Relaxed point defects in ScBe3N3 (P63/mmc)

Each is one defect in a periodic cell, named by the atoms that it adds and removes. Nearby atoms may have rearranged, and its site needn't be the most stable one. Unless it was free, the lattice is the bulk crystal's, which may come from another functional.

One N vacancy (Be54N53Sc18, charge +3), loosely relaxed in r2SCAN:
125
Lattice="8.9066 0 0 4.4533 7.7133 0 0 0 14.8953" pbc="T T T"
Sc 2.967 0.002 0.011
Sc 4.451 2.57 0.026
Sc 8.909 5.144 0.013
Sc 10.391 7.712 0.008
N 4.451 0.848 1.414
N 1.435 0.888 1.365
N 7.468 0.888 1.366
N 2.971 3.431 1.363
N 5.932 3.432 1.367
N 4.452 6.017 1.391
N 7.408 5.997 1.372
N 10.403 5.999 1.375
N 8.907 3.386 1.549
Be 8.904 1.68 1.794
Be 7.286 4.302 2.037
Be 10.526 4.297 2.037
Be 2.886 1.731 2.082
Be 6.018 1.727 2.081
Be 4.45 4.28 2.067
Be 8.906 6.844 2.056
Be 5.897 6.909 2.075
Be 11.913 6.911 2.074
Be 8.905 3.849 3.292
Be 4.454 0.856 3.538
Be 4.453 5.98 3.631
N 2.978 1.721 3.739
N 5.922 1.722 3.738
Be 2.985 3.436 3.717
Be 5.922 3.436 3.704
N 4.451 4.282 3.722
N 7.403 4.291 3.698
N 10.405 4.289 3.698
Be 7.426 6.001 3.669
Be 10.389 6.002 3.666
N 5.937 6.834 3.74
N 11.873 6.834 3.739
N 8.903 6.851 3.708
Be 1.859 0.637 4.165
Be 7.048 0.639 4.17
Be 3.079 1.824 5.401
Be 5.821 1.828 5.399
Be 7.432 4.239 5.362
Be 10.378 4.243 5.362
Be 4.451 4.279 5.385
Be 5.886 6.686 5.393
Be 11.927 6.686 5.391
Be 8.908 6.856 5.356
Be 8.905 1.746 5.617
N 1.445 0.876 5.898
N 7.458 0.876 5.893
N 4.45 0.887 6.11
N 2.974 3.425 6.091
N 5.929 3.425 6.094
N 8.907 3.368 6.075
N 4.451 5.962 6.107
N 7.411 5.979 6.083
N 10.399 5.978 6.083
Sc 8.903 5.136 7.429
Sc 7.425 7.704 7.422
Sc 10.382 7.705 7.428
Sc 1.502 2.58 7.498
Sc 4.451 2.571 7.505
Sc 7.402 2.584 7.5
Sc 2.962 5.122 7.47
Sc 5.942 5.125 7.467
Sc 4.454 7.674 7.487
N 2.966 1.703 8.804
N 5.949 1.702 8.802
N 8.911 1.7 8.775
N 4.457 4.287 8.838
N 7.432 4.281 8.805
N 10.389 4.281 8.803
N 5.942 6.866 8.777
N 8.912 6.864 8.762
N 11.879 6.866 8.774
Be 1.49 0.845 9.525
Be 4.453 0.835 9.525
Be 7.42 0.845 9.526
Be 2.966 3.431 9.54
Be 5.942 3.431 9.541
Be 8.909 3.437 9.531
Be 4.455 5.996 9.531
Be 7.431 6.006 9.522
Be 10.384 6.004 9.521
Be 4.452 4.284 11.12
N 1.489 0.858 11.168
N 4.457 0.855 11.175
N 7.425 0.858 11.168
Be 2.969 1.712 11.158
Be 5.937 1.711 11.16
Be 8.907 1.713 11.192
N 2.971 3.429 11.174
N 5.943 3.429 11.175
N 8.91 3.432 11.17
Be 7.423 4.284 11.166
Be 10.39 4.284 11.166
N 4.457 6.003 11.168
N 7.429 6.004 11.17
N 10.391 6.004 11.169
Be 5.938 6.856 11.197
Be 8.906 6.855 11.193
Be 11.874 6.855 11.198
Be 1.504 0.857 12.806
Be 4.454 0.865 12.826
Be 7.407 0.855 12.805
Be 2.999 3.438 12.812
Be 5.909 3.442 12.813
Be 8.908 3.445 12.811
Be 4.455 5.972 12.804
Be 7.427 6 12.824
Be 10.388 5.999 12.822
N 8.911 1.732 13.53
N 4.457 4.288 13.549
N 5.95 6.861 13.532
N 11.871 6.861 13.53
N 2.977 1.717 13.552
N 5.938 1.717 13.554
N 7.432 4.298 13.556
N 10.389 4.299 13.551
N 8.911 6.855 13.57
Sc 1.51 2.585 14.827
Sc 7.394 2.582 14.823
Sc 4.45 7.696 14.817
Sc 2.977 5.151 14.887
Sc 5.924 5.152 14.887

One N vacancy (Be54N53Sc18, charge +1), loosely relaxed in r2SCAN:
125
Lattice="8.9066 0 0 4.4533 7.7133 0 0 0 14.8953" pbc="T T T"
Sc 1.485 2.571 0.002
Sc 4.454 2.57 0.004
Sc 7.422 2.571 0
Sc 2.968 5.142 0.004
Sc 5.938 5.141 0.001
Sc 4.453 7.712 0
N 1.482 0.853 1.358
N 4.45 0.853 1.358
N 7.419 0.854 1.356
N 2.966 3.425 1.366
N 5.936 3.425 1.362
N 8.903 3.426 1.358
N 4.451 5.996 1.36
N 7.419 5.995 1.355
N 10.387 5.996 1.357
Be 2.967 1.709 2.067
Be 5.939 1.711 2.067
Be 8.904 1.712 2.068
Be 4.454 4.285 2.068
Be 7.423 4.285 2.066
Be 10.386 4.285 2.066
Be 5.938 6.855 2.066
Be 8.906 6.854 2.063
Be 11.874 6.858 2.067
Be 1.483 0.857 3.697
Be 4.455 0.855 3.69
Be 7.423 0.857 3.703
N 2.966 1.711 3.715
N 5.935 1.711 3.715
N 8.903 1.711 3.715
Be 2.969 3.427 3.672
Be 5.94 3.426 3.682
Be 8.907 3.427 3.697
N 4.45 4.282 3.721
N 7.418 4.282 3.716
N 10.389 4.282 3.715
Be 4.453 6.001 3.684
Be 7.424 6 3.694
Be 10.391 6.002 3.691
N 5.935 6.852 3.715
N 8.904 6.853 3.711
N 11.873 6.853 3.715
Be 2.986 1.701 5.356
Be 5.923 1.706 5.359
Be 8.901 1.708 5.359
Be 4.457 4.287 5.369
Be 7.413 4.304 5.358
Be 10.391 4.307 5.355
Be 5.949 6.839 5.359
Be 11.864 6.846 5.36
Be 8.906 6.856 5.355
N 1.477 0.854 6.088
N 4.45 0.856 6.081
N 7.421 0.854 6.085
N 2.966 3.423 6.114
N 5.93 3.422 6.107
N 8.903 3.421 6.089
N 4.446 5.992 6.104
N 7.414 5.993 6.081
N 10.39 5.994 6.08
Sc 2.975 0.001 7.425
Sc 5.939 0 7.429
Sc 1.512 2.589 7.38
Sc 7.403 2.595 7.396
Sc 8.911 5.149 7.425
Sc 4.463 7.685 7.402
Sc 4.456 2.576 7.455
Sc 2.974 5.143 7.459
Sc 5.941 5.146 7.479
N 2.956 1.699 8.815
N 5.949 1.7 8.817
N 4.455 4.287 8.814
N 7.44 4.277 8.798
N 10.372 4.28 8.811
N 5.94 6.875 8.8
N 8.906 6.857 8.805
N 11.871 6.872 8.814
Be 4.455 0.843 9.534
Be 2.941 3.41 9.536
Be 5.961 3.406 9.536
Be 4.448 6.029 9.536
Be 7.441 6.011 9.539
Be 10.379 6.009 9.534
Be 1.687 0.751 9.565
Be 7.24 0.754 9.552
Be 8.913 3.662 9.566
Be 8.904 1.712 11.082
N 1.493 0.856 11.167
N 4.457 0.859 11.184
N 7.423 0.858 11.164
Be 2.979 1.724 11.237
Be 5.929 1.722 11.225
N 2.974 3.431 11.182
N 5.938 3.431 11.182
N 8.91 3.438 11.166
Be 4.453 4.284 11.151
Be 10.407 4.288 11.238
N 4.456 5.999 11.182
N 7.426 6.002 11.184
N 10.394 6.002 11.184
Be 11.879 6.844 11.227
Be 8.908 6.857 11.213
Be 7.405 4.286 11.255
Be 5.93 6.841 11.251
Be 1.469 0.87 12.823
Be 4.456 0.855 12.832
Be 7.44 0.868 12.819
Be 2.982 3.434 12.831
Be 5.924 3.431 12.83
Be 8.911 3.409 12.823
Be 4.45 5.986 12.83
Be 7.429 6.004 12.833
Be 10.391 6.003 12.832
N 2.971 1.718 13.526
N 5.942 1.718 13.527
N 8.91 1.717 13.541
N 4.455 4.286 13.547
N 7.425 4.286 13.52
N 10.395 4.285 13.524
N 5.939 6.859 13.521
N 8.91 6.858 13.533
N 11.88 6.859 13.526
Sc 2.968 0.001 14.894
Sc 5.94 0.001 14.894
Sc 8.908 5.14 14.893

One N vacancy (Be54N53Sc18, charge -1), loosely relaxed in r2SCAN:
125
Lattice="8.9066 0 0 4.4533 7.7133 0 0 0 14.8953" pbc="T T T"
Sc 2.967 0.003 -0.001
Sc 5.943 0.002 0
Sc 8.905 0.005 -0.001
Sc 4.453 2.572 0
Sc 10.389 2.574 0
Sc 5.938 5.14 0
Sc 8.909 5.137 0.001
Sc 11.873 5.142 0.004
N 1.48 0.856 1.349
N 4.45 0.856 1.344
N 7.419 0.858 1.349
N 2.965 3.425 1.349
N 5.936 3.426 1.339
N 8.902 3.426 1.343
N 4.451 6.001 1.342
N 7.418 5.999 1.346
N 10.387 5.999 1.347
Be 2.97 1.717 2.075
Be 5.938 1.726 2.078
Be 8.904 1.726 2.081
Be 4.46 4.29 2.077
Be 7.419 4.28 2.078
Be 10.384 4.286 2.077
Be 5.932 6.858 2.075
Be 8.907 6.863 2.073
Be 11.878 6.861 2.077
N 2.966 1.721 3.72
N 5.936 1.72 3.721
N 8.904 1.72 3.729
N 4.449 4.294 3.719
N 7.419 4.294 3.719
N 10.391 4.293 3.719
Be 7.423 6.007 3.747
N 5.936 6.864 3.72
N 8.903 6.862 3.717
N 11.872 6.865 3.72
Be 1.483 0.868 3.754
Be 4.456 0.866 3.77
Be 7.425 0.868 3.765
Be 2.97 3.441 3.753
Be 5.938 3.44 3.813
Be 8.908 3.441 3.806
Be 4.453 6.011 3.788
Be 10.393 6.009 3.76
Be 2.981 1.72 5.373
Be 5.932 1.718 5.375
Be 8.906 1.729 5.393
Be 4.448 4.29 5.375
Be 7.421 4.302 5.375
Be 10.398 4.301 5.373
Be 5.951 6.856 5.374
Be 8.906 6.856 5.368
Be 11.864 6.859 5.374
N 4.453 0.877 6.049
N 5.929 3.451 6.024
N 8.908 3.463 6.027
N 4.443 6.026 6.042
N 10.39 6.019 6.05
N 1.496 0.876 6.066
N 7.408 0.874 6.063
N 2.973 3.458 6.06
N 7.418 6.017 6.056
Sc 1.504 2.573 7.419
Sc 7.406 2.579 7.431
Sc 2.982 5.142 7.444
Sc 8.907 5.13 7.409
Sc 4.463 7.705 7.422
Sc 7.429 7.709 7.417
Sc 10.388 7.711 7.423
Sc 4.46 2.579 7.453
Sc 5.934 5.138 7.455
N 2.958 1.677 8.834
N 5.947 1.676 8.834
N 4.449 4.258 8.848
N 7.431 4.264 8.834
N 10.379 4.261 8.842
N 5.951 6.845 8.82
N 8.907 6.833 8.833
N 11.868 6.847 8.831
Be 7.235 0.736 9.545
Be 4.454 0.836 9.518
Be 2.949 3.411 9.519
Be 5.954 3.408 9.517
Be 8.91 3.638 9.547
Be 4.448 6.013 9.517
Be 7.431 5.996 9.519
Be 10.383 5.995 9.517
Be 1.689 0.731 9.556
Be 8.904 1.7 11.034
Be 4.452 4.273 11.091
Be 8.907 6.846 11.141
N 1.492 0.845 11.161
N 4.456 0.849 11.177
N 7.422 0.846 11.16
Be 2.978 1.716 11.194
Be 5.928 1.714 11.19
N 2.974 3.421 11.175
N 5.937 3.421 11.175
N 8.908 3.425 11.157
Be 7.405 4.276 11.184
Be 10.406 4.277 11.168
N 4.455 5.988 11.175
N 7.425 5.992 11.177
N 10.394 5.992 11.177
Be 5.93 6.829 11.216
Be 11.879 6.831 11.196
Be 4.455 0.842 12.824
Be 1.469 0.865 12.816
Be 7.44 0.862 12.813
Be 2.979 3.433 12.822
Be 5.926 3.43 12.821
Be 8.91 3.406 12.812
Be 4.45 5.976 12.823
Be 7.434 5.995 12.825
Be 10.384 5.994 12.824
N 2.97 1.715 13.524
N 5.941 1.714 13.524
N 8.911 1.714 13.536
N 4.455 4.286 13.546
N 7.426 4.285 13.524
N 10.394 4.285 13.528
N 5.94 6.857 13.521
N 8.91 6.856 13.54
N 11.879 6.856 13.525
Sc 7.425 2.571 14.893

One N vacancy (Be54N53Sc18, charge +2, atomic moments summing to 0.5 μB), relaxed in r2SCAN:
125
Lattice="8.9066 0 0 4.4533 7.7133 0 0 0 14.8953" pbc="T T T"
Sc 2.97 0 -0.001
Sc 5.939 0 -0.001
Sc 4.454 2.571 0.003
Sc 2.968 5.142 0.002
Sc 5.939 5.142 0
Sc 8.908 5.141 -0.001
N 1.48 0.854 1.345
N 7.42 0.854 1.343
N 8.903 3.424 1.346
N 4.45 0.853 1.352
N 2.964 3.424 1.357
N 5.937 3.424 1.355
N 4.45 5.998 1.354
N 7.42 5.996 1.35
N 10.387 5.996 1.352
Be 2.964 1.71 2.06
Be 5.942 1.711 2.061
Be 8.904 1.712 2.061
Be 4.454 4.285 2.063
Be 7.424 4.282 2.061
Be 10.386 4.282 2.061
Be 5.937 6.858 2.06
Be 8.905 6.854 2.057
Be 11.876 6.86 2.061
Be 1.483 0.858 3.69
Be 4.455 0.855 3.667
Be 7.424 0.858 3.697
N 2.966 1.711 3.707
N 5.935 1.711 3.707
N 8.903 1.711 3.707
Be 2.968 3.427 3.658
Be 5.941 3.426 3.664
Be 8.907 3.426 3.69
N 4.45 4.282 3.716
N 7.419 4.281 3.708
N 10.388 4.282 3.707
Be 4.454 6.002 3.665
Be 7.424 6 3.672
Be 10.391 6.001 3.669
N 5.934 6.853 3.707
N 8.904 6.853 3.701
N 11.873 6.853 3.707
Be 2.996 1.703 5.343
Be 5.913 1.708 5.346
Be 8.903 1.711 5.349
Be 7.41 4.311 5.346
Be 10.397 4.314 5.343
Be 5.953 6.832 5.346
Be 11.86 6.837 5.346
Be 8.905 6.855 5.338
Be 4.456 4.286 5.361
N 1.474 0.857 6.088
N 4.45 0.861 6.074
N 7.421 0.855 6.083
N 2.968 3.425 6.112
N 5.931 3.424 6.111
N 8.903 3.417 6.09
N 4.448 5.993 6.11
N 7.411 5.991 6.074
N 10.395 5.991 6.075
Sc 1.528 2.596 7.357
Sc 7.387 2.597 7.367
Sc 8.908 5.152 7.403
Sc 4.458 7.671 7.369
Sc 7.431 7.711 7.402
Sc 10.384 7.71 7.404
Sc 4.456 2.576 7.466
Sc 2.975 5.142 7.469
Sc 5.941 5.145 7.484
N 2.945 1.695 8.809
N 5.964 1.695 8.808
N 4.457 4.287 8.817
N 7.452 4.268 8.799
N 10.363 4.273 8.806
N 5.938 6.891 8.799
N 8.906 6.856 8.805
N 11.873 6.889 8.806
Be 4.456 0.838 9.54
Be 2.927 3.402 9.548
Be 5.977 3.4 9.549
Be 4.45 6.046 9.549
Be 7.447 6.014 9.544
Be 10.375 6.012 9.54
Be 1.808 0.676 9.61
Be 7.109 0.677 9.604
Be 8.911 3.802 9.61
Be 4.452 4.284 11.129
N 1.493 0.856 11.166
N 4.457 0.859 11.188
N 7.42 0.856 11.165
Be 8.904 1.712 11.208
N 2.977 3.433 11.189
N 5.935 3.433 11.19
N 8.91 3.438 11.165
N 4.456 5.995 11.19
N 7.427 6.003 11.187
N 10.394 6.003 11.187
Be 8.908 6.857 11.238
Be 2.986 1.735 11.297
Be 5.92 1.735 11.295
Be 7.393 4.287 11.308
Be 10.419 4.288 11.299
Be 5.925 6.829 11.307
Be 11.886 6.83 11.296
Be 4.455 0.845 12.837
Be 1.48 0.863 12.828
Be 7.429 0.862 12.826
Be 2.995 3.442 12.836
Be 5.912 3.441 12.836
Be 8.91 3.421 12.827
Be 4.452 5.97 12.836
Be 7.437 6.008 12.837
Be 10.381 6.007 12.836
N 2.972 1.714 13.51
N 5.94 1.714 13.51
N 8.91 1.717 13.503
N 7.427 4.289 13.506
N 10.393 4.288 13.509
N 5.943 6.859 13.507
N 8.909 6.858 13.53
N 11.876 6.859 13.509
N 4.455 4.286 13.552
Sc 1.486 2.573 14.889
Sc 7.423 2.572 14.887
Sc 4.454 7.712 14.887

One Be vacancy (Be53N54Sc18, charge -2), relaxed in r2SCAN:
125
Lattice="8.9066 0 0 4.4533 7.7133 0 0 0 14.8953" pbc="T T T"
Sc 10.363 2.56 0.15
Sc 8.909 0.04 0.166
Sc 7.455 2.556 0.162
N 1.609 0.781 1.344
N 7.289 0.78 1.346
N 4.45 0.851 1.336
N 8.902 3.574 1.346
N 7.424 6 1.336
N 10.383 5.999 1.336
N 2.977 3.432 1.364
N 5.922 3.434 1.368
N 4.449 5.983 1.367
Be 3.009 1.647 2.057
Be 5.894 1.648 2.059
Be 4.452 4.286 2.056
Be 7.46 4.356 2.059
Be 10.352 4.355 2.057
Be 6.018 6.854 2.058
Be 8.903 6.854 2.062
Be 11.795 6.852 2.059
Be 1.385 0.919 3.478
Be 7.521 0.915 3.481
Be 8.908 3.312 3.478
Be 2.96 3.424 3.638
Be 5.948 3.424 3.638
Be 4.454 6.013 3.637
N 2.962 1.71 3.7
N 5.937 1.71 3.702
N 4.449 4.283 3.704
N 7.422 4.282 3.701
N 10.384 4.281 3.7
N 5.935 6.858 3.7
N 8.903 6.854 3.72
N 11.871 6.857 3.701
Be 4.453 0.863 3.761
N 8.903 1.712 3.785
Be 7.417 5.997 3.764
Be 10.395 5.997 3.762
Be 2.917 1.702 5.345
Be 5.986 1.703 5.345
Be 7.458 4.247 5.345
Be 10.354 4.247 5.345
Be 4.453 4.286 5.345
Be 5.922 6.907 5.344
Be 11.889 6.905 5.345
Be 8.904 1.714 5.374
Be 8.905 6.855 5.374
N 4.449 0.847 6.073
N 1.484 0.85 6.144
N 7.413 0.851 6.144
N 2.956 3.421 6.091
N 5.941 3.421 6.092
N 8.901 3.432 6.145
N 4.449 6.006 6.091
N 7.423 6 6.073
N 10.381 6 6.073
Sc 2.969 0.001 7.446
Sc 5.935 0.001 7.445
Sc 4.453 2.569 7.425
Sc 5.942 5.146 7.426
Sc 8.905 5.144 7.447
Sc 11.873 5.144 7.425
Sc 0.001 0.002 7.456
Sc 1.484 2.571 7.455
Sc 7.422 2.573 7.456
N 2.976 1.717 8.816
N 5.933 1.716 8.814
N 8.908 1.717 8.843
N 4.455 4.288 8.79
N 7.422 4.294 8.815
N 10.396 4.293 8.815
N 5.943 6.855 8.815
N 8.908 6.859 8.809
N 11.874 6.855 8.813
Be 1.495 0.851 9.532
Be 4.454 0.861 9.526
Be 7.41 0.851 9.531
Be 2.983 3.437 9.529
Be 5.925 3.436 9.529
Be 8.906 3.443 9.531
Be 4.453 5.986 9.529
Be 7.42 6 9.527
Be 10.394 6.001 9.526
Be 8.904 1.714 11.123
N 1.482 0.863 11.189
N 4.455 0.865 11.177
N 7.428 0.863 11.188
Be 2.964 1.715 11.206
Be 5.94 1.715 11.211
N 2.971 3.431 11.186
N 5.94 3.431 11.185
N 8.909 3.427 11.188
Be 7.421 4.282 11.209
Be 10.389 4.282 11.205
N 4.456 6.003 11.185
N 7.42 6 11.177
N 10.397 6 11.177
Be 5.933 6.858 11.211
Be 8.905 6.856 11.245
Be 11.877 6.859 11.213
Be 4.452 4.286 11.275
Be 4.454 0.871 12.82
Be 2.931 3.407 12.847
Be 5.979 3.405 12.848
Be 4.453 6.05 12.849
Be 7.414 5.996 12.821
Be 10.403 5.997 12.82
Be 1.451 0.876 12.861
Be 7.455 0.877 12.862
Be 8.905 3.392 12.86
N 2.961 1.727 13.534
N 5.947 1.725 13.528
N 4.456 4.289 13.524
N 7.42 4.276 13.532
N 10.396 4.276 13.533
N 5.929 6.861 13.53
N 8.907 6.858 13.464
N 11.889 6.862 13.528
N 8.907 1.716 13.604
Sc 4.456 2.574 14.883
Sc 5.939 5.144 14.879
Sc 11.874 5.145 14.882
Sc 8.908 5.151 14.859
Sc 7.43 7.711 14.859
Sc 10.385 7.711 14.862

One Be vacancy (Be53N54Sc18, charge -1, atomic moments summing to 0.8 μB), loosely relaxed in r2SCAN:
125
Lattice="8.9066 0 0 4.4533 7.7133 0 0 0 14.8953" pbc="T T T"
Sc 8.909 0.033 0.163
Sc 7.452 2.559 0.163
Sc 10.362 2.559 0.161
N 4.449 0.853 1.344
N 7.421 5.998 1.336
N 10.385 5.998 1.342
N 1.606 0.774 1.394
N 7.291 0.78 1.405
N 2.977 3.433 1.376
N 5.917 3.434 1.374
N 8.897 3.576 1.389
N 4.448 5.977 1.373
Be 3.025 1.653 2.059
Be 5.863 1.668 2.057
Be 4.449 4.283 2.052
Be 7.433 4.377 2.054
Be 10.363 4.368 2.058
Be 6.021 6.815 2.052
Be 11.796 6.813 2.056
Be 8.903 6.855 2.072
Be 7.492 0.886 3.345
Be 1.363 0.861 3.372
Be 8.861 3.326 3.383
Be 2.949 3.42 3.632
Be 5.936 3.424 3.636
Be 4.447 6 3.635
N 2.963 1.719 3.704
N 5.943 1.721 3.701
N 4.447 4.281 3.707
N 7.414 4.286 3.7
N 10.39 4.281 3.704
N 5.933 6.85 3.698
N 8.903 6.854 3.731
N 11.881 6.857 3.699
Be 4.446 0.843 3.82
N 8.924 1.732 3.775
Be 7.413 5.995 3.8
Be 10.38 5.999 3.814
Be 6.005 1.709 5.348
Be 7.46 4.239 5.35
Be 5.915 6.915 5.348
Be 11.902 6.919 5.346
Be 2.905 1.711 5.354
Be 8.92 1.725 5.384
Be 10.354 4.235 5.354
Be 4.452 4.286 5.351
Be 8.902 6.853 5.389
N 4.453 0.849 6.054
N 1.486 0.857 6.133
N 7.425 0.86 6.123
N 2.956 3.421 6.089
N 5.948 3.422 6.087
N 8.907 3.432 6.137
N 4.452 6.012 6.086
N 7.428 6.003 6.063
N 10.384 6.005 6.057
Sc 2.97 0.003 7.446
Sc 5.94 0.004 7.445
Sc 4.457 2.57 7.422
Sc 5.945 5.149 7.422
Sc 8.908 5.146 7.447
Sc 11.876 5.148 7.422
Sc 0.006 0.005 7.463
Sc 1.487 2.574 7.468
Sc 7.427 2.576 7.464
N 2.982 1.717 8.816
N 5.937 1.716 8.813
N 4.459 4.291 8.785
N 7.426 4.298 8.815
N 10.398 4.299 8.816
N 5.949 6.858 8.815
N 8.913 6.864 8.807
N 11.876 6.858 8.812
N 8.912 1.719 8.851
Be 1.499 0.851 9.535
Be 4.456 0.864 9.525
Be 7.411 0.852 9.533
Be 2.99 3.442 9.53
Be 5.921 3.441 9.53
Be 8.907 3.446 9.535
Be 4.455 5.981 9.53
Be 7.419 5.999 9.526
Be 10.397 6.001 9.525
Be 8.906 1.714 11.101
N 1.484 0.863 11.191
N 4.457 0.865 11.178
N 7.429 0.863 11.19
Be 2.965 1.715 11.192
Be 5.942 1.715 11.194
N 2.971 3.431 11.186
N 5.942 3.431 11.186
N 8.91 3.428 11.19
Be 7.423 4.282 11.197
Be 10.39 4.282 11.191
N 4.457 6.005 11.186
N 7.423 6.002 11.178
N 10.398 6.002 11.178
Be 5.935 6.86 11.198
Be 8.906 6.857 11.218
Be 11.878 6.86 11.195
Be 4.453 4.286 11.289
Be 4.454 0.865 12.82
Be 2.922 3.402 12.844
Be 5.984 3.4 12.845
Be 7.417 5.997 12.82
Be 10.397 5.998 12.819
Be 4.451 6.055 12.845
Be 1.451 0.878 12.862
Be 7.455 0.877 12.862
Be 8.907 3.391 12.861
N 2.957 1.726 13.549
N 5.953 1.727 13.547
N 4.455 4.288 13.523
N 7.424 4.273 13.545
N 10.394 4.273 13.547
N 5.926 6.866 13.545
N 8.91 6.861 13.49
N 11.893 6.867 13.547
N 8.907 1.716 13.627
Sc 4.451 2.574 14.875
Sc 2.967 5.139 14.874
Sc 5.934 5.141 14.87
Sc 8.907 5.15 14.866
Sc 7.426 7.709 14.866
Sc 10.386 7.711 14.869

One Sc vacancy (Be54N54Sc17, charge -3), loosely relaxed in r2SCAN:
125
Lattice="8.9066 0 0 4.4533 7.7133 0 0 0 14.8953" pbc="T T T"
Sc 6.026 0.004 -0.001
Sc 4.451 2.572 0.014
Sc 3.014 5.221 0
Sc 5.896 5.216 -0.001
N 4.451 0.854 1.345
N 2.963 3.428 1.345
N 5.936 3.428 1.348
N 7.416 6.002 1.348
N 10.393 6.003 1.344
N 8.904 3.424 1.35
N 1.529 0.884 1.486
N 7.374 0.884 1.479
N 4.452 5.946 1.476
Be 8.904 1.607 2.014
Be 7.389 4.269 2.033
Be 10.423 4.269 2.033
Be 5.846 6.907 2.016
Be 8.905 6.896 2.034
Be 11.957 6.904 2.02
Be 2.971 1.717 2.06
Be 5.929 1.718 2.06
Be 4.451 4.277 2.06
Be 1.499 0.867 3.498
Be 7.408 0.868 3.504
Be 4.454 5.984 3.507
Be 8.907 3.413 3.602
Be 7.408 6.009 3.607
Be 10.404 6.009 3.618
Be 4.453 0.868 3.709
N 2.98 1.722 3.722
N 5.919 1.722 3.723
N 8.902 1.713 3.691
Be 2.976 3.426 3.708
Be 5.932 3.426 3.704
N 4.45 4.266 3.722
N 7.417 4.283 3.695
N 10.389 4.283 3.695
N 5.934 6.854 3.692
N 8.903 6.857 3.696
N 11.87 6.854 3.694
Be 8.907 1.694 5.333
Be 5.919 6.869 5.334
Be 11.893 6.869 5.335
Be 2.944 1.701 5.36
Be 5.959 1.702 5.36
Be 4.453 4.312 5.36
Be 7.439 4.295 5.354
Be 10.372 4.293 5.354
Be 8.903 6.838 5.355
N 4.449 0.849 6.083
N 1.481 0.856 6.102
N 7.418 0.856 6.103
N 2.959 3.43 6.082
N 5.94 3.43 6.083
N 8.903 3.434 6.092
N 4.449 5.997 6.103
N 7.425 5.995 6.091
N 10.381 5.994 6.09
Sc 0.002 0.002 7.446
Sc 2.964 0.003 7.447
Sc 5.939 0.003 7.445
Sc 1.483 2.569 7.447
Sc 4.452 2.573 7.432
Sc 7.424 2.571 7.447
Sc 2.971 5.145 7.445
Sc 5.936 5.147 7.446
Sc 8.905 5.143 7.46
N 2.978 1.722 8.802
N 5.934 1.722 8.801
N 8.91 1.719 8.789
N 4.457 4.283 8.801
N 7.42 4.287 8.809
N 10.401 4.287 8.808
N 5.942 6.861 8.789
N 8.909 6.869 8.809
N 11.878 6.861 8.788
Be 4.456 0.879 9.538
Be 2.988 3.424 9.538
Be 5.921 3.421 9.539
Be 8.907 3.405 9.532
Be 7.399 6.014 9.532
Be 10.416 6.015 9.531
Be 1.466 0.849 9.558
Be 7.44 0.847 9.558
Be 4.453 6.023 9.558
N 1.489 0.863 11.199
N 4.456 0.86 11.197
N 7.425 0.863 11.2
N 2.971 3.434 11.197
N 5.942 3.433 11.198
N 8.91 3.45 11.169
Be 7.428 4.29 11.189
Be 10.383 4.291 11.184
N 4.457 6.004 11.2
N 7.44 5.995 11.17
N 10.378 5.995 11.169
Be 8.906 6.849 11.183
Be 2.955 1.708 11.274
Be 5.952 1.707 11.286
Be 4.453 4.304 11.29
Be 8.905 1.732 11.386
Be 5.951 6.848 11.387
Be 11.86 6.849 11.394
Be 8.908 3.438 12.831
Be 7.43 5.999 12.832
Be 10.388 5.999 12.832
Be 1.403 0.812 12.873
Be 4.453 0.822 12.859
Be 7.513 0.809 12.876
Be 5.971 3.449 12.859
Be 2.937 3.45 12.858
Be 4.454 6.109 12.877
N 8.907 1.77 13.415
N 5.985 6.832 13.414
N 11.829 6.833 13.406
N 2.966 1.716 13.55
N 5.944 1.716 13.545
N 4.456 4.294 13.543
N 7.425 4.289 13.544
N 10.395 4.287 13.546
N 8.909 6.863 13.547
Sc 2.878 0 14.893
Sc 7.466 2.501 14.894
Sc 10.34 2.496 14.894
Sc 8.91 5.147 14.879
